Relaxed crystal structures

Ti4TaN6 (C2/m), relaxed in r2SCAN:
{"group": "C2/m", "cell": {"a": 5.203, "b": 8.948, "c": 5.173, "beta": 110.13}, "sites": [["Ti", "4g", 0, 0.1688, 0], ["Ti", "4h", 0, 0.6586, 0.5], ["Ta", "2c", 0, 0, 0.5], ["N", "4i", 0.2438, 0, 0.2508], ["N", "8j", 0.258, 0.3276, 0.2577]]}

Ti9C6Sb2 (P-31m), relaxed in r2SCAN:
{"group": "P-31m", "cell": {"a": 5.426, "c": 9.133}, "sites": [["Ti", "1a", 0, 0, 0], ["Ti", "2c", "1/3", "2/3", 0], ["Ti", "6k", 0.6626, 0, 0.2527], ["C", "6k", 0.3351, 0, 0.1413], ["Sb", "2d", "1/3", "2/3", 0.5]]}

BaTi4N4 (P-42m), relaxed in r2SCAN:
{"group": "P-42m", "cell": {"a": 4.128, "c": 8.086}, "sites": [["Ba", "1a", 0, 0, 0], ["N", "4n", 0.2475, 0.2475, 0.3567], ["Ti", "4n", 0.2547, 0.2547, 0.6206]]}

BaTi4N4 (Cmmm), relaxed in r2SCAN:
{"group": "Cmmm", "cell": {"a": 4.149, "b": 16.326, "c": 4.156}, "sites": [["Ba", "2a", 0, 0, 0], ["N", "4i", 0, 0.1803, 0], ["N", "4j", 0, 0.3135, 0.5], ["Ti", "4i", 0, 0.3106, 0], ["Ti", "4j", 0, 0.1882, 0.5]]}

KSc2Ti6C8 (Cmmm), relaxed in r2SCAN:
{"group": "Cmmm", "cell": {"a": 4.366, "b": 25.197, "c": 4.364}, "sites": [["K", "2a", 0, 0, 0], ["C", "4i", 0, 0.1196, 0], ["Ti", "4i", 0, 0.2066, 0], ["C", "4i", 0, 0.2938, 0], ["Ti", "4i", 0, 0.375, 0], ["Sc", "4j", 0, 0.1189, 0.5], ["C", "4j", 0, 0.2094, 0.5], ["Ti", "4j", 0, 0.2918, 0.5], ["C", "4j", 0, 0.3842, 0.5]]}

Cr2Ti6N8Te (Cmmm), relaxed in r2SCAN:
{"group": "Cmmm", "cell": {"a": 4.122, "b": 24.202, "c": 4.124}, "sites": [["Te", "2a", 0, 0, 0], ["Ti", "4i", 0, 0.1131, 0], ["N", "4i", 0, 0.2034, 0], ["Ti", "4i", 0, 0.2975, 0], ["N", "4i", 0, 0.381, 0], ["N", "4j", 0, 0.1167, 0.5], ["Ti", "4j", 0, 0.2016, 0.5], ["N", "4j", 0, 0.292, 0.5], ["Cr", "4j", 0, 0.3961, 0.5]]}

Ti8N8Te (Cmmm), no spin, relaxed in r2SCAN:
{"group": "Cmmm", "cell": {"a": 4.163, "b": 24.073, "c": 4.163}, "sites": [["Te", "2a", 0, 0, 0], ["Ti", "4i", 0, 0.1121, 0], ["N", "4i", 0, 0.2045, 0], ["Ti", "4i", 0, 0.2954, 0], ["N", "4i", 0, 0.382, 0], ["N", "4j", 0, 0.1194, 0.5], ["Ti", "4j", 0, 0.2072, 0.5], ["N", "4j", 0, 0.2957, 0.5], ["Ti", "4j", 0, 0.3793, 0.5]]}

Ti6Nb2N8Te (Cmmm), relaxed in r2SCAN:
{"group": "Cmmm", "cell": {"a": 4.224, "b": 24.193, "c": 4.213}, "sites": [["Te", "2a", 0, 0, 0], ["Nb", "4i", 0, 0.1141, 0], ["N", "4i", 0, 0.2058, 0], ["Ti", "4i", 0, 0.2946, 0], ["N", "4i", 0, 0.3827, 0], ["N", "4j", 0, 0.1193, 0.5], ["Ti", "4j", 0, 0.2084, 0.5], ["N", "4j", 0, 0.2955, 0.5], ["Ti", "4j", 0, 0.378, 0.5]]}

Ti6Nb2N8Te (Cmmm), no spin, relaxed in r2SCAN:
{"group": "Cmmm", "cell": {"a": 4.218, "b": 24.191, "c": 4.219}, "sites": [["Ti", "4i", 0, 0.122, 0], ["Ti", "4i", 0, 0.2917, 0], ["Ti", "4j", 0, 0.2054, 0.5], ["Nb", "4j", 0, 0.3859, 0.5], ["N", "4i", 0, 0.2046, 0], ["N", "4i", 0, 0.3807, 0], ["N", "4j", 0, 0.1173, 0.5], ["N", "4j", 0, 0.2942, 0.5], ["Te", "2c", 0.5, 0, 0.5]]}

Hf2Ti6N8Te (Cmmm), relaxed in r2SCAN:
{"group": "Cmmm", "cell": {"a": 4.228, "b": 25.258, "c": 4.226}, "sites": [["Te", "2a", 0, 0, 0], ["Hf", "4i", 0, 0.1083, 0], ["N", "4i", 0, 0.2068, 0], ["Ti", "4i", 0, 0.2927, 0], ["N", "4i", 0, 0.376, 0], ["N", "4j", 0, 0.1245, 0.5], ["Ti", "4j", 0, 0.2106, 0.5], ["N", "4j", 0, 0.2928, 0.5], ["Ti", "4j", 0, 0.3704, 0.5]]}

Sr2Ti6N9 (P-31m), relaxed in r2SCAN:
{"group": "P-31m", "cell": {"a": 5.257, "c": 8.382}, "sites": [["N", "1a", 0, 0, 0], ["N", "2c", "1/3", "2/3", 0], ["N", "6k", 0.6617, 0, 0.2728], ["Ti", "6k", 0.3305, 0, 0.1546], ["Sr", "2d", "1/3", "2/3", 0.5]]}

Zr2Ti6N8Te (Cmmm), relaxed in r2SCAN:
{"group": "Cmmm", "cell": {"a": 4.219, "b": 25.834, "c": 4.221}, "sites": [["Te", "2a", 0, 0, 0], ["Zr", "4i", 0, 0.1066, 0], ["N", "4i", 0, 0.209, 0], ["Ti", "4i", 0, 0.2924, 0], ["N", "4i", 0, 0.3737, 0], ["N", "4j", 0, 0.1266, 0.5], ["Ti", "4j", 0, 0.2114, 0.5], ["N", "4j", 0, 0.2918, 0.5], ["Ti", "4j", 0, 0.3675, 0.5]]}

Hf2Ti6N8Te (I4/mmm), relaxed in r2SCAN:
{"group": "I4/mmm", "cell": {"a": 3.052, "c": 42.139}, "sites": [["Te", "2a", 0, 0, 0], ["Hf", "4e", 0, 0, 0.0739], ["N", "4e", 0, 0, 0.1249], ["Ti", "4e", 0, 0, 0.1752], ["N", "4e", 0, 0, 0.2251], ["Ti", "4e", 0, 0, 0.2749], ["N", "4e", 0, 0, 0.3244], ["Ti", "4e", 0, 0, 0.3733], ["N", "4e", 0, 0, 0.4265]]}

Hf2Ti6N8Te (P-4m2), relaxed in r2SCAN:
{"group": "P-4m2", "cell": {"a": 3.054, "c": 20.911}, "sites": [["Te", "1a", 0, 0, 0], ["Hf", "2g", 0, 0.5, 0.1444], ["N", "2g", 0, 0.5, 0.2473], ["Ti", "2g", 0, 0.5, 0.3495], ["N", "2g", 0, 0.5, 0.45], ["Ti", "2g", 0, 0.5, 0.5506], ["N", "2g", 0, 0.5, 0.6496], ["Ti", "2g", 0, 0.5, 0.7477], ["N", "2g", 0, 0.5, 0.8519]]}
